Relaxed surfaces of RhTi2Sn2Co3 (Pn-3m)

Miller indices refer to the conventional cell with roughly a = 6.1 Å. A slab's termination, or an adsorbate's site, needn't be the most stable one. Unless it was free, the lattice is the bulk crystal's, which may come from another functional.

A (110) slab (18 Co, 6 Rh, 12 Sn and 12 Ti atoms, net moment 17.9 μB), relaxed in r2SCAN with the first 16 atoms held:
48
Lattice="6.1431 0 0 0 8.6877 0 0 0 25.5596" pbc="T T F"
Ti 0 0 11.694
Sn 3.072 0 11.694
Co 1.536 2.172 11.694
Co 4.607 2.172 11.694
Ti 0 4.344 11.694
Sn 3.072 4.344 11.694
Co 1.536 6.516 11.694
Co 4.607 6.516 11.694
Co 1.536 0 13.866
Rh 4.607 0 13.866
Sn 0 2.172 13.866
Ti 3.072 2.172 13.866
Rh 1.536 4.344 13.866
Co 4.607 4.344 13.866
Sn 0 6.516 13.866
Ti 3.072 6.516 13.866
Sn 3.094 0 7.09
Sn 3.049 4.344 7.09
Ti 6.065 0 7.414
Ti 0.078 4.344 7.414
Co 1.567 2.19 7.534
Co 4.576 2.153 7.534
Co 1.567 6.497 7.534
Co 4.576 6.534 7.534
Rh 1.548 0 9.48
Co 4.605 0 9.503
Ti 3.072 2.172 9.478
Co 1.538 4.344 9.503
Rh 4.595 4.344 9.48
Ti 3.072 6.516 9.478
Sn 0 2.172 9.571
Sn 0 6.516 9.571
Sn 3.055 0 16.009
Sn 3.088 4.344 16.009
Ti 0 0 16.083
Co 1.528 2.187 16.068
Co 4.615 2.156 16.068
Ti 0 4.344 16.083
Co 1.528 6.5 16.068
Co 4.615 6.531 16.068
Co 4.641 0 18.041
Co 1.502 4.344 18.041
Rh 1.517 0 18.102
Ti 3.072 2.172 18.116
Rh 4.626 4.344 18.102
Ti 3.072 6.516 18.116
Sn 0 2.172 18.421
Sn 0 6.516 18.421

A (211) slab (30 Co, 10 Rh, 20 Sn and 20 Ti atoms, net moment 32.8 μB), relaxed in r2SCAN with the first 24 atoms held:
80
Lattice="8.6877 0 0 0 10.6402 0 0 0 27.2396" pbc="T T F"
Ti 0 0 12.366
Ti 4.344 0 12.366
Rh 0 2.66 12.366
Co 4.344 2.66 12.366
Sn 0 5.32 12.366
Sn 4.344 5.32 12.366
Rh 0 7.98 12.366
Co 4.344 7.98 12.366
Co 2.172 0.887 13.62
Co 6.516 0.887 13.62
Ti 2.172 3.547 13.62
Ti 6.516 3.547 13.62
Co 2.172 6.207 13.62
Co 6.516 6.207 13.62
Sn 2.172 8.867 13.62
Sn 6.516 8.867 13.62
Sn 0 1.773 14.874
Sn 4.344 1.773 14.874
Co 0 4.433 14.874
Rh 4.344 4.433 14.874
Ti 0 7.093 14.874
Ti 4.344 7.093 14.874
Co 0 9.753 14.874
Rh 4.344 9.753 14.874
Sn 0 1.598 7.264
Rh 0 9.571 7.516
Rh 0 4.228 7.601
Ti 0 7.018 7.58
Sn 2.26 5.274 8.464
Sn 6.427 5.274 8.464
Ti 2.089 0.011 8.676
Ti 6.598 0.011 8.676
Co 2.089 2.624 8.695
Co 6.599 2.624 8.695
Co 2.051 7.886 8.735
Co 6.637 7.886 8.735
Rh 4.344 0.945 9.716
Sn 4.344 8.893 9.715
Ti 4.344 3.546 9.776
Co 0 0.898 9.905
Ti 0 3.551 9.854
Co 0 6.202 9.879
Rh 4.344 6.216 9.875
Sn 0 8.879 9.948
Sn 2.211 1.782 11.131
Sn 6.477 1.782 11.131
Co 2.177 4.44 11.099
Co 6.511 4.44 11.099
Ti 2.195 7.073 11.087
Ti 6.493 7.073 11.087
Co 2.204 9.77 11.104
Co 6.484 9.77 11.104
Co 2.177 2.639 16.146
Co 6.511 2.639 16.146
Sn 2.189 5.306 16.113
Sn 6.498 5.306 16.113
Co 2.208 7.965 16.136
Co 6.48 7.965 16.136
Ti 2.193 0.02 16.151
Ti 6.495 0.02 16.151
Co 4.344 0.874 17.328
Ti 0 3.559 17.315
Rh 0 6.239 17.345
Sn 0 8.881 17.262
Rh 0 0.927 17.399
Ti 4.344 3.531 17.505
Co 4.344 6.154 17.462
Sn 4.344 8.853 17.595
Co 2.087 4.436 18.545
Co 6.601 4.436 18.545
Ti 2.173 7.099 18.535
Ti 6.515 7.099 18.535
Co 2.028 9.796 18.555
Co 6.659 9.796 18.555
Sn 2.343 1.793 18.813
Sn 6.344 1.793 18.813
Co 0 2.804 19.521
Ti 0 0.08 19.662
Co 0 8.045 19.68
Sn 0 5.411 19.975

A (221) slab (36 Co, 12 Rh, 24 Sn and 24 Ti atoms, net moment 36.5 μB), relaxed in r2SCAN with the first 36 atoms held:
96
Lattice="8.6877 0 0 4.3438 13.0315 0 0 0 26.9862" pbc="T T F"
Sn 2.172 3.62 11.445
Sn 6.516 3.62 11.445
Ti 4.344 10.136 11.445
Ti 8.688 10.136 11.445
Rh 4.344 5.068 11.957
Co 8.688 5.068 11.957
Co 6.516 11.584 11.957
Co 10.86 11.584 11.957
Sn 0 0 12.469
Sn 4.344 0 12.469
Ti 2.172 6.516 12.469
Ti 6.516 6.516 12.469
Co 2.172 1.448 12.981
Co 6.516 1.448 12.981
Co 4.344 7.964 12.981
Rh 8.688 7.964 12.981
Ti 4.344 2.896 13.493
Ti 8.688 2.896 13.493
Sn 6.516 9.412 13.493
Sn 10.86 9.412 13.493
Co 2.172 4.344 14.005
Co 6.516 4.344 14.005
Rh 4.344 10.86 14.005
Co 8.688 10.86 14.005
Sn 4.344 5.792 14.517
Sn 8.688 5.792 14.517
Ti 6.516 12.308 14.517
Ti 10.86 12.308 14.517
Rh 4.344 0.724 15.029
Co 8.688 0.724 15.029
Co 6.516 7.24 15.029
Co 10.86 7.24 15.029
Sn 2.172 2.172 15.541
Sn 6.516 2.172 15.541
Ti 4.344 8.688 15.541
Ti 8.688 8.688 15.541
Sn 2.223 5.088 7.407
Ti 4.382 11.798 7.663
Co 4.312 6.537 8.033
Rh 8.703 6.604 7.972
Sn 8.712 1.651 8.076
Co 2.02 0.094 8.199
Co 6.564 0.228 8.206
Sn 4.283 1.581 8.32
Ti 10.851 7.916 8.492
Ti 6.529 7.951 8.51
Rh 4.344 9.44 8.903
Co 6.544 2.777 9.012
Co 2.149 2.933 8.964
Co 8.686 9.274 9.065
Ti 4.358 4.335 9.337
Ti 8.661 4.377 9.304
Sn 6.606 10.814 9.267
Sn 10.785 10.835 9.282
Co 6.487 5.775 9.791
Co 4.335 12.319 9.915
Rh 8.684 12.359 9.898
Co 2.207 5.805 9.983
Ti 2.16 0.735 10.432
Ti 6.521 0.732 10.443
Sn 8.676 7.168 10.475
Sn 4.362 7.265 10.474
Rh 8.695 2.177 10.904
Co 6.534 8.692 10.943
Co 10.846 8.678 10.941
Co 4.329 2.185 10.957
Co 4.334 3.613 16.042
Rh 8.7 3.619 16.076
Co 6.482 10.13 16.06
Co 10.887 10.116 16.061
Ti 2.184 5.061 16.547
Ti 6.513 5.06 16.549
Sn 4.329 11.607 16.536
Sn 8.7 11.599 16.492
Co 8.687 6.483 17.049
Co 6.52 13.027 17.019
Rh 4.344 6.502 17.069
Co 6.508 0.019 17.201
Ti 4.368 1.461 17.645
Ti 8.665 1.458 17.693
Sn 6.621 7.971 17.763
Sn 10.768 7.959 17.751
Co 2.141 2.872 18.031
Co 6.531 3.037 17.974
Co 4.338 9.348 18.019
Rh 8.699 9.561 18.004
Ti 10.917 10.837 18.462
Ti 6.452 10.887 18.497
Sn 4.285 4.114 18.82
Sn 8.702 4.366 18.755
Co 2.271 5.616 18.768
Co 6.357 5.572 18.76
Co 8.671 12.293 18.95
Rh 4.374 12.33 19.007
Ti 4.37 7.138 19.363
Sn 2.247 0.714 19.59

A (111) slab (18 Co, 6 Rh, 12 Sn and 12 Ti atoms, net moment 13.5 μB), relaxed in r2SCAN with the first 20 atoms held:
48
Lattice="8.6877 0 0 4.3438 7.5237 0 0 0 25.3402" pbc="T T F"
Ti 4.344 2.508 10.897
Ti 8.688 2.508 10.897
Ti 6.516 6.27 10.897
Ti 10.86 6.27 10.897
Rh 0 0 11.783
Co 4.344 0 11.783
Co 2.172 3.762 11.783
Co 6.516 3.762 11.783
Sn 2.172 1.254 12.67
Sn 6.516 1.254 12.67
Sn 4.344 5.016 12.67
Sn 8.688 5.016 12.67
Rh 4.344 2.508 13.557
Co 8.688 2.508 13.557
Co 6.516 6.27 13.557
Co 10.86 6.27 13.557
Ti 0 0 14.443
Ti 4.344 0 14.443
Ti 2.172 3.762 14.443
Ti 6.516 3.762 14.443
Ti 6.55 1.177 7.685
Ti 4.295 5.084 7.685
Rh 4.412 2.547 8.383
Co 11.008 6.356 8.522
Co 8.601 2.504 8.64
Co 6.47 6.197 8.64
Sn 0.137 0.079 8.977
Sn 10.812 3.74 8.992
Sn 8.645 7.494 8.992
Sn 6.542 3.777 9.087
Co 6.512 1.217 10.029
Co 2.226 1.285 10.046
Co 4.31 5.031 10.029
Rh 8.721 5.035 10.032
Co 6.451 1.245 15.281
Co 2.191 1.265 15.325
Co 4.303 4.964 15.281
Rh 8.715 5.032 15.317
Sn 8.638 2.469 16.26
Sn 6.457 6.246 16.26
Sn 10.901 6.294 16.322
Sn 4.441 2.564 16.407
Rh 0.064 0.037 16.942
Co 10.807 3.681 16.914
Co 6.672 3.852 16.865
Co 8.592 7.519 16.914
Ti 2.265 1.308 17.701
Ti 8.669 5.005 17.757
